Relaxed point defects in Er3CoI3 (P21/m)

Each is one defect in a periodic cell, named by the atoms that it adds and removes. Nearby atoms may have rearranged, and its site needn't be the most stable one. Unless it was free, the lattice is the bulk crystal's, which may come from another functional.

One Co vacancy (Co7Er24I24, net moment 2.1 μB), relaxed in r2SCAN+rVV10:
55
Lattice="-0.8452 0 11.8372 7.7423 -8.1216 11.7565 7.7423 8.1216 11.7565" pbc="T T T"
I 0.76 1.015 7.264
I 2.83 -0.978 10.242
I 2.83 3.009 10.242
Er 5.58 -3.073 10.53
Er 5.58 5.103 10.53
Er 5.667 1.015 10.583
Co 8.211 -3.103 12.823
Co 8.124 1.015 12.81
Co 8.211 5.133 12.823
Er 1.509 -1.201 13.126
Er 6.725 -5.236 13.173
Er 6.54 -1.06 13.219
Er 6.54 3.091 13.219
I 4.087 -3.125 13.406
I 4.021 1.015 13.426
Er 8.351 -3.138 15.468
Er 8.336 1.015 15.456
Er 8.351 5.169 15.468
Er 8.431 -7.106 15.594
I 10.526 -1.022 16.054
I 10.526 3.052 16.054
I 2.053 -1.027 16.229
I 6.161 -5.113 16.355
I 6.181 -1.039 16.371
I 6.181 3.07 16.371
I 8.486 -3.053 18.932
I 8.467 1.015 18.932
I 8.486 5.084 18.932
I 4.067 -3.039 19.231
I 4.067 5.069 19.231
I 4.094 1.015 19.272
Er 6.279 -5.087 19.809
Er 6.279 7.118 19.809
Er 6.288 -1.034 19.875
Er 6.288 3.064 19.875
I 10.601 -1.044 21.913
I 10.601 3.074 21.913
Er 8.101 -3.074 22.094
Er 8.129 1.015 22.094
Er 8.101 5.104 22.094
Er 13.145 1.015 22.169
Er 7.846 -7.106 22.387
Co 6.349 -5.061 22.395
Co 6.349 7.092 22.395
Co 6.514 -1.025 22.504
Co 6.514 3.056 22.504
Er 9.04 -1.023 24.767
Er 9.04 3.053 24.767
Er 9.252 -4.891 24.883
Er 14.467 -0.855 24.93
I 11.825 1.015 25.104
I 11.83 -2.966 25.162
I 9.795 -5.064 27.986
I 13.903 -0.978 28.112
I 11.791 1.015 30.903

One I vacancy (Co8Er24I23, net moment 0.6 μB), relaxed in r2SCAN+rVV10:
55
Lattice="-0.8452 0 11.8372 7.7423 -8.1216 11.7565 7.7423 8.1216 11.7565" pbc="T T T"
I 0.783 1.015 7.206
I 2.973 -0.964 10.308
I 2.973 2.994 10.308
Er 0.417 1.015 10.38
Er 5.65 -3.065 10.561
Er 5.74 1.015 10.579
Er 5.65 5.096 10.561
Co 8.092 -7.106 12.844
Co 8.087 -3.051 12.826
Co 8.013 1.015 12.785
Co 8.087 5.081 12.826
Er 1.176 -1.067 13.009
Er 6.497 -1.078 13.222
Er 6.497 3.109 13.222
Er 6.457 -5.094 13.257
I 3.971 -3.019 13.419
Er 8.244 1.015 15.443
Er 8.344 -7.106 15.47
Er 8.312 -3.053 15.475
Er 8.312 5.084 15.475
I 1.98 -1.004 16.115
I 10.494 -0.994 16.065
I 10.494 3.024 16.065
I 6.144 -5.088 16.424
I 6.104 -1.028 16.394
I 6.104 3.059 16.394
I 8.516 -3.054 18.934
I 8.494 1.015 18.92
I 8.516 5.084 18.934
I 4.102 -3.051 19.274
I 4.1 1.015 19.271
I 4.102 5.081 19.274
Er 6.329 -5.079 19.888
Er 6.317 -1.017 19.861
Er 6.317 3.048 19.861
Er 6.329 7.11 19.888
I 10.657 -1.026 21.957
I 10.657 3.056 21.957
Er 8.141 -3.037 22.101
Er 8.169 1.015 22.089
Er 8.141 5.068 22.101
Er 13.411 1.015 22.342
Co 6.545 -5.073 22.543
Co 6.557 -1.031 22.504
Co 6.557 3.061 22.504
Co 6.545 7.103 22.543
Er 8.919 -5.025 24.765
Er 8.966 -0.993 24.77
Er 8.966 3.023 24.77
Er 14.2 -0.997 25.014
I 11.713 -3.072 25.175
I 11.692 1.015 25.158
I 9.722 -5.087 27.871
I 13.886 -1.004 28.181
I 11.857 1.015 31.038
